Relaxed point defects in Zr3SiAl2 (Pnma)

Each is one defect in a periodic cell, named by the atoms that it adds and removes. Nearby atoms may have rearranged, and its site needn't be the most stable one. Unless it was free, the lattice is the bulk crystal's, which may come from another functional.

One Zr vacancy (Al32Si16Zr47), relaxed in r2SCAN:
95
Lattice="7.2768 0 10.9797 -7.2768 0 10.9797 -7.2768 -11.5538 0" pbc="T T T"
Al -4.155 -6.873 0.806
Al -7.375 -10.435 1.854
Zr -2.369 -4.803 2.027
Zr -4.926 -10.526 3.528
Zr -4.926 -6.805 3.528
Al 0.293 -0.937 3.486
Si -6.985 -8.665 3.569
Al -3.331 -4.796 4.713
Al -3.335 -0.962 4.691
Zr -8.574 -10.516 4.762
Si -3.349 -8.665 4.801
Zr -1.309 -6.806 4.766
Zr -1.266 -2.877 4.87
Zr -5.976 -8.665 6.165
Zr -5.971 -4.765 6.181
Si -3.911 -2.88 6.204
Zr 1.306 -1.012 6.181
Al -3.913 -10.598 6.292
Al -3.913 -6.732 6.292
Al -0.31 -6.729 7.426
Al -7.587 -10.587 7.45
Al -7.587 -6.744 7.45
Zr -2.326 -4.734 7.529
Si -0.27 -2.874 7.527
Zr -2.353 -1.015 7.547
Zr -9.646 -8.665 7.598
Zr -2.364 -8.665 7.619
Zr -12.255 -10.509 8.921
Si 0.254 -8.665 8.87
Zr -4.914 -2.899 8.861
Zr 2.363 -2.878 8.861
Zr -4.95 -10.52 8.952
Si -7.02 -8.665 8.953
Zr -4.95 -6.811 8.952
Al -6.987 -4.826 9.026
Al 0.291 -4.808 9.035
Al 0.29 -0.951 9.026
Zr -1.314 -10.51 10.236
Si -10.642 -8.665 10.223
Zr -1.314 -6.821 10.236
Al -3.338 -4.815 10.191
Al 3.939 -0.962 10.191
Al -3.403 -0.925 10.24
Zr -8.623 -10.513 10.278
Si -3.371 -8.665 10.269
Zr -8.623 -6.818 10.278
Zr -8.566 -2.916 10.357
Zr -1.29 -2.86 10.357
Zr -6.007 -8.665 11.594
Zr -5.966 -4.758 11.693
Zr 1.29 -4.671 11.699
Si -3.894 -2.903 11.709
Si 3.383 -2.873 11.709
Zr -5.987 -1.106 11.699
Zr 1.311 -1.019 11.693
Al -3.935 -10.58 11.755
Al -11.432 -10.458 11.785
Al -3.935 -6.751 11.755
Al -0.098 -6.895 12.834
Al -7.574 -10.588 12.936
Al -7.574 -6.743 12.936
Zr -2.275 -4.817 12.988
Si -7.576 -2.908 13.019
Si -0.299 -2.869 13.019
Zr -2.369 -0.974 13.007
Zr 5.002 -0.96 12.988
Zr -9.628 -8.665 13.122
Zr -2.369 -8.665 13.123
Zr -4.944 -10.524 14.424
Si -7.003 -8.665 14.431
Zr -4.944 -6.806 14.424
Zr -4.926 -2.897 14.355
Zr 2.351 -2.88 14.355
Al -6.988 -4.817 14.515
Al 0.293 -4.84 14.466
Al 0.288 -0.96 14.515
Zr -8.586 -10.525 15.746
Zr -1.297 -6.815 15.742
Al -3.335 -4.814 15.671
Al -3.331 -0.981 15.693
Si -3.369 -8.665 15.755
Zr -1.266 -2.9 15.85
Zr -6.011 -8.665 17.075
Al -3.937 -10.587 17.24
Al -3.937 -6.743 17.24
Zr -5.966 -4.751 17.19
Si -3.911 -2.897 17.183
Zr 1.311 -1.026 17.19
Al -7.587 -10.602 18.406
Zr -2.353 -4.762 18.527
Si -0.27 -2.903 18.507
Zr -2.326 -1.043 18.509
Zr -4.978 -6.822 19.901
Al 0.291 -0.968 20.014
Al -3.403 -4.851 21.219

One Al vacancy (Al31Si16Zr48), relaxed in r2SCAN:
95
Lattice="7.2768 0 10.9797 -7.2768 0 10.9797 -7.2768 -11.5538 0" pbc="T T T"
Al -3.953 -6.74 0.798
Al -7.575 -10.6 1.947
Zr -2.35 -4.746 2.041
Zr -4.946 -10.525 3.458
Si -7.004 -8.677 3.451
Zr -4.964 -6.818 3.481
Al 0.294 -0.971 3.527
Al -3.363 -4.816 4.706
Al -3.361 -0.981 4.697
Zr -8.592 -10.53 4.769
Si -3.367 -8.665 4.783
Zr -1.314 -6.8 4.783
Zr -1.283 -2.895 4.871
Zr -6.011 -8.657 6.097
Zr -5.977 -4.759 6.176
Si -3.918 -2.897 6.207
Zr 1.311 -1.041 6.197
Al -3.939 -10.591 6.275
Al -3.938 -6.743 6.285
Al -7.565 -10.592 7.443
Al -7.573 -6.743 7.443
Al -0.295 -6.736 7.459
Zr -2.334 -4.748 7.527
Si -0.27 -2.893 7.522
Zr -2.336 -1.032 7.515
Zr -9.639 -8.675 7.609
Zr -2.362 -8.667 7.614
Zr 2.372 -2.883 8.848
Zr -12.221 -10.527 8.949
Si -7.006 -8.661 8.944
Si 0.271 -8.665 8.948
Zr -4.908 -2.899 8.853
Zr -4.943 -10.516 8.95
Zr -4.942 -6.794 8.956
Al -6.98 -4.81 9.011
Al 0.313 -4.806 9.034
Al 0.298 -0.965 9.012
Al -3.331 -4.809 10.206
Al -3.343 -0.971 10.194
Al 3.93 -0.966 10.194
Zr -8.587 -10.526 10.259
Zr -1.307 -10.533 10.258
Si -10.647 -8.661 10.272
Si -3.355 -8.653 10.272
Zr -8.593 -6.798 10.265
Zr -1.284 -6.792 10.3
Zr -8.559 -2.892 10.36
Zr -1.263 -2.886 10.37
Zr -5.996 -8.651 11.6
Zr 1.259 -8.66 11.606
Zr -5.972 -4.752 11.69
Zr 1.286 -4.739 11.742
Si -3.9 -2.893 11.703
Si 3.347 -2.884 11.703
Zr -5.967 -1.041 11.69
Zr 1.298 -1.011 11.686
Al -11.216 -10.587 11.762
Al -3.926 -10.581 11.762
Al -3.918 -6.731 11.782
Al -7.58 -10.568 12.924
Al -7.582 -6.739 12.94
Al -0.272 -6.723 12.996
Zr -2.274 -4.738 13.034
Si -7.553 -2.895 13.011
Si -0.264 -2.872 13.028
Zr -2.323 -1.02 13
Zr 4.941 -1.036 13.009
Zr -9.654 -8.655 13.106
Zr -2.351 -8.659 13.106
Zr -4.909 -2.898 14.341
Zr -4.945 -10.522 14.429
Si -7.011 -8.66 14.438
Zr -4.953 -6.803 14.443
Zr 2.301 -2.911 14.362
Al -6.985 -4.812 14.512
Al 0.292 -0.943 14.49
Al -3.314 -4.82 15.683
Al -3.331 -0.972 15.677
Zr -8.584 -10.53 15.756
Si -3.373 -8.67 15.756
Zr -1.301 -6.846 15.754
Zr -1.241 -2.887 15.812
Zr -6.006 -8.656 17.089
Zr -5.952 -4.75 17.181
Si -3.888 -2.887 17.173
Zr 1.296 -1.053 17.163
Al -3.948 -10.598 17.25
Al -3.922 -6.75 17.258
Al -7.562 -10.589 18.427
Zr -2.328 -4.751 18.497
Si -0.273 -2.898 18.487
Zr -2.322 -1.027 18.496
Zr -4.945 -6.806 19.929
Al 0.298 -0.977 19.991
Al -3.36 -4.808 21.183

One Si vacancy (Al32Si15Zr48, net moment 1 μB), relaxed in r2SCAN:
95
Lattice="7.2768 0 10.9797 -7.2768 0 10.9797 -7.2768 -11.5538 0" pbc="T T T"
Al -3.938 -6.744 0.792
Al -7.545 -10.513 2.009
Zr -2.334 -4.755 2.029
Zr -4.957 -10.536 3.481
Zr -4.957 -6.795 3.481
Al 0.295 -0.954 3.513
Al -3.337 -4.805 4.702
Al -3.346 -0.965 4.696
Zr -8.577 -10.555 4.786
Si -3.395 -8.665 4.789
Zr -1.318 -6.809 4.773
Zr -1.268 -2.875 4.867
Zr -5.964 -8.665 6.186
Zr -5.971 -4.758 6.189
Si -3.913 -2.886 6.198
Zr 1.306 -1.019 6.189
Al -3.92 -10.601 6.283
Al -3.92 -6.729 6.283
Al -0.302 -6.74 7.444
Al -7.57 -10.586 7.458
Al -7.57 -6.745 7.458
Zr -2.328 -4.736 7.522
Si -0.264 -2.887 7.521
Zr -2.325 -1.025 7.513
Zr -9.636 -8.665 7.616
Zr -2.371 -8.665 7.622
Si 0.263 -8.665 8.927
Zr -4.908 -2.893 8.853
Zr 2.368 -2.884 8.853
Zr -12.224 -10.517 8.951
Zr -4.947 -10.522 8.95
Si -7.004 -8.665 8.958
Zr -4.947 -6.809 8.95
Al -6.98 -4.812 9.019
Al 0.297 -4.812 9.018
Al 0.297 -0.965 9.019
Al -3.339 -4.816 10.195
Al -3.348 -0.963 10.194
Al 3.938 -0.961 10.195
Zr -8.586 -10.529 10.267
Zr -1.297 -10.516 10.289
Si -10.634 -8.665 10.27
Si -3.369 -8.665 10.279
Zr -8.586 -6.801 10.267
Zr -1.297 -6.815 10.289
Zr -8.554 -2.892 10.353
Zr -1.277 -2.884 10.353
Zr 1.286 -8.665 11.52
Zr -6.006 -8.665 11.602
Zr 1.291 -4.766 11.694
Zr -5.971 -4.75 11.694
Si -3.912 -2.889 11.69
Si 3.365 -2.888 11.69
Zr -5.986 -1.011 11.694
Zr 1.306 -1.027 11.694
Al -11.215 -10.587 11.772
Al -3.941 -10.589 11.772
Al -3.941 -6.742 11.772
Al -7.576 -10.585 12.941
Al -7.576 -6.745 12.941
Al -0.269 -6.818 12.989
Zr -2.311 -4.766 13.001
Si -7.553 -2.889 13.002
Si -0.276 -2.888 13.002
Zr -2.334 -1.022 13.009
Zr 4.965 -1.011 13.001
Zr -9.658 -8.665 13.119
Zr -2.387 -8.665 13.112
Zr -4.915 -2.884 14.341
Zr 2.362 -2.893 14.341
Zr -4.953 -10.517 14.442
Si -7.014 -8.665 14.439
Zr -4.953 -6.814 14.442
Al -6.985 -4.809 14.508
Al 0.295 -4.823 14.493
Al 0.292 -0.967 14.508
Si -3.328 -8.665 15.749
Al -3.346 -4.812 15.676
Al -3.337 -0.972 15.682
Zr -8.595 -10.522 15.753
Zr -1.3 -6.775 15.766
Zr -1.268 -2.902 15.847
Zr -6.006 -8.665 17.083
Zr -5.968 -4.753 17.178
Si -3.913 -2.891 17.177
Zr 1.308 -1.024 17.178
Al -3.927 -10.584 17.252
Al -3.927 -6.747 17.252
Al -7.579 -10.591 18.424
Zr -2.325 -4.752 18.493
Si -0.264 -2.89 18.5
Zr -2.328 -1.041 18.501
Zr -4.947 -6.814 19.931
Al 0.297 -0.965 19.998
Al -3.348 -4.814 21.173
